Relaxed structures from a DFT study of a free-standing 1.23 nm thick (100) film of Ag (Fm-3m); 6 atomic layers

They can include metastable forms, forms that only their symmetry keeps from distorting, and reference structures, such as a clean host or a free molecule. Many lattices were held, and may come from another functional.

A film (6 Ag atoms), relaxed in PBEsol:
6
Lattice="2.9027 0 0 0 2.9027 0 0 0 25.3" pbc="T T F"
Ag 1.451 1.451 7.713
Ag 0 0 9.655
Ag 1.451 1.451 11.653
Ag 0 0 13.647
Ag 1.451 1.451 15.645
Ag 0 0 17.587

A film (6 Ag atoms), relaxed in r2SCAN:
6
Lattice="2.9027 0 0 0 2.9027 0 0 0 25.3" pbc="T T F"
Ag 1.451 1.451 7.538
Ag 0 0 9.548
Ag 1.451 1.451 11.613
Ag 0 0 13.687
Ag 1.451 1.451 15.752
Ag 0 0 17.762
